Relaxed crystal structures

Nb12Sn3Sb (Pmmm), relaxed in r2SCAN:
{"group": "Pmmm", "cell": {"a": 5.296, "b": 5.288, "c": 10.623}, "sites": [["Nb", "2m", 0, 0.2502, 0], ["Nb", "2n", 0, 0.2516, 0.5], ["Nb", "2s", 0.5, 0, 0.1244], ["Nb", "2s", 0.5, 0, 0.3759], ["Nb", "4x", 0.2538, 0.5, 0.251], ["Sn", "1f", 0.5, 0.5, 0], ["Sn", "2q", 0, 0, 0.25], ["Sb", "1h", 0.5, 0.5, 0.5]]}

Nb5Sn (C2/m), relaxed in r2SCAN:
{"group": "C2/m", "cell": {"a": 9.977, "b": 4.764, "c": 5.746, "beta": 125.44}, "sites": [["Sn", "2a", 0, 0, 0], ["Nb", "2c", 0, 0, 0.5], ["Nb", "4i", 0.3404, 0, 0.1657], ["Nb", "4i", 0.3249, 0, 0.6488]]}
